Relaxed structures from a DFT study of one Zn atom on free-standing monolayer 1T-SnS2 with two S vacancies, one in each face and as close as they can be

They can include metastable forms and reference structures, such as a clean host or a free molecule. Learned potentials proposed many of the starting structures, and made any amorphous part.

A slab (S30Sn16Zn), relaxed in r2SCAN+rVV10:
47
Lattice="14.6204 0 0 -7.3102 12.6617 0 0 0 17" pbc="T T F"
S 1.131 3.076 6.455
S 11.561 2.781 6.741
S -0.966 5.93 6.992
S 9.946 5.857 7.141
S 2.847 5.983 7.087
Sn -0.804 1.778 7.247
S 4.483 2.556 7.234
S 8.149 2.582 7.192
S -2.806 8.972 7.233
S -4.588 11.955 7.183
S -0.903 12.11 7.247
S 6.373 5.819 7.265
S 0.956 9.027 7.253
S 8.122 8.965 7.392
S 2.899 12.001 7.424
S 4.611 9.125 7.489
Sn 0.936 4.781 8.286
Sn 11.871 4.743 8.383
Sn 10.07 1.551 8.549
Sn 2.536 1.527 8.627
Sn 4.522 4.7 8.629
Sn 8.198 4.689 8.647
Sn -0.947 7.925 8.616
Sn 6.324 1.549 8.709
Sn 2.705 7.873 8.743
Sn 10.038 7.859 8.729
Sn -2.783 11.085 8.686
Sn 0.864 11.079 8.76
Sn 6.371 7.844 8.905
Sn -6.337 10.985 8.88
Sn 4.447 10.866 9.302
S -0.849 3.363 9.447
Zn -0.218 0.595 9.537
S 10.182 3.615 9.973
S 2.595 3.823 9.976
S -2.719 6.704 10.046
S 0.811 6.726 10.003
S 4.498 0.5 10.149
S 8.268 0.547 10.145
S 6.378 3.658 10.132
S 12.152 0.46 10.159
S 4.501 6.729 10.199
S 8.275 6.716 10.216
S -0.986 9.999 10.156
S -4.531 9.935 10.259
S 2.511 9.88 10.411
S 6.296 9.77 10.545

A slab (S30Sn16Zn), relaxed in r2SCAN+rVV10:
47
Lattice="14.6204 0 0 -7.3102 12.6617 0 0 0 17" pbc="T T F"
S 11.769 2.95 6.15
S 2.929 12.477 6.126
S 1.086 2.785 6.275
S 8.023 2.946 6.344
S 4.706 2.75 6.464
S -0.89 5.973 6.626
S 9.943 6.103 6.682
S -0.881 12.1 6.72
S 2.8 5.974 6.873
S 6.353 6.174 6.912
S -2.787 9.048 6.861
S 1.073 8.743 6.974
S -4.73 12.092 6.958
Sn 13.653 1.571 7.226
S 8.041 9.252 7.411
Sn 9.879 1.82 7.46
Zn 4.453 11.867 7.608
Sn 2.927 1.689 7.734
S 4.583 9.465 7.821
Sn -2.741 4.827 7.898
Sn 6.446 1.603 8.006
Sn 0.861 4.696 8.004
Sn 8.223 4.859 8.072
Sn 4.586 4.785 8.169
Sn -0.915 7.958 8.302
Sn -2.672 11.13 8.31
Sn 1.095 11.138 8.269
Sn -4.548 8.003 8.416
Sn 2.592 7.794 8.742
Sn 6.473 7.877 8.837
S -0.948 3.316 9.127
Sn -6.396 11.232 9.088
S 10.146 3.599 9.26
S 8.414 0.957 9.375
S 2.612 3.458 9.441
S 4.597 0.684 9.527
S 6.419 3.685 9.501
S -2.694 6.759 9.652
S -0.884 10.043 9.744
S 11.87 0.026 9.752
S 0.718 6.516 9.796
S 8.39 6.647 9.895
S 4.517 6.632 9.959
S -4.337 10.01 9.993
Sn 4.488 10.373 10.199
S 2.411 9.386 10.741
S 6.585 9.436 10.874

A slab (S30Sn16Zn), relaxed in r2SCAN+rVV10:
47
Lattice="14.6204 0 0 -7.3102 12.6617 0 0 0 17" pbc="T T F"
S 1.002 2.892 6.457
S 4.788 2.784 6.589
S 11.826 2.73 6.743
S 8.283 2.664 6.846
S -0.98 5.948 6.786
S 2.796 5.934 6.801
S -4.858 12.206 6.846
S 0.919 9.004 6.87
S -0.972 12.116 6.857
S 2.8 12.164 6.854
S 6.487 5.937 6.997
S 10.015 5.959 6.956
S 4.701 8.841 7.025
S -2.886 9.049 7.03
Zn 7.51 12.064 7.463
S 8.146 9.302 7.556
Sn 2.852 1.799 7.698
Sn 13.635 1.679 8.118
Sn 0.925 4.821 8.096
Sn 6.433 1.585 8.242
Sn 10.079 1.578 8.316
Sn -2.742 4.805 8.273
Sn 4.592 4.79 8.258
Sn 0.972 11.114 8.293
Sn 8.242 4.738 8.387
Sn -0.901 7.975 8.355
Sn 2.774 7.962 8.372
Sn 4.763 11.134 8.38
Sn -2.772 11.112 8.455
Sn 10.045 7.92 8.621
Sn 6.36 7.882 8.714
S 2.684 3.538 9.512
S 4.397 0.663 9.577
S -0.826 3.698 9.609
S 6.34 3.636 9.749
S 0.923 6.844 9.736
S 8.2 0.553 9.755
S 11.887 0.708 9.817
S 10.102 3.69 9.769
S -0.851 10.081 9.811
S 2.813 10.106 9.768
Sn 8.101 10.886 9.755
S 4.449 6.681 9.914
S -2.649 6.806 9.861
S 8.261 6.734 10.011
S -4.264 9.882 10.263
S 6.163 9.589 10.543

A slab (S30Sn16Zn), relaxed in r2SCAN+rVV10:
47
Lattice="14.6204 0 0 -7.3102 12.6617 0 0 0 17" pbc="T T F"
S 1.132 2.844 6.404
S 4.821 2.735 6.706
S 11.747 2.75 6.711
S 2.811 5.881 6.826
S -0.955 5.954 6.767
S 10.017 5.956 6.948
S 0.931 9.013 6.939
S 8.36 2.594 6.995
S 6.485 5.893 7.04
S -2.868 9.055 7.044
S -0.919 12.124 6.965
S 2.775 12.156 7.006
S 4.663 8.781 7.057
S -4.778 12.134 7.143
S 8.117 9.226 7.482
Sn -0.773 1.823 7.628
Sn 2.962 1.698 7.898
Sn 0.927 4.837 8.11
Sn -2.735 4.816 8.25
Sn 4.617 4.734 8.321
Sn 6.512 1.568 8.403
Sn 8.289 4.712 8.428
Sn 2.735 7.886 8.428
Sn -0.926 7.981 8.363
Sn 4.565 10.908 8.387
Sn 0.927 11.096 8.436
Sn -2.8 11.161 8.474
Sn 10.202 1.542 8.552
Sn 10.039 7.927 8.603
Sn 6.391 7.798 8.775
Zn 6.259 12.629 9.368
S -0.81 3.625 9.463
Sn 8.066 10.823 9.458
S 2.652 3.515 9.562
S 4.532 0.668 9.764
S 6.385 3.66 9.839
S 10.165 3.741 9.83
S 0.89 6.798 9.771
S 8.249 0.519 9.92
S -2.653 6.814 9.857
S -0.901 10.044 9.878
S 2.758 9.986 9.888
S 4.426 6.625 9.952
S 8.316 6.683 10.037
S -4.369 9.959 10.236
S 11.776 0.825 10.351
S 6.327 9.434 10.595
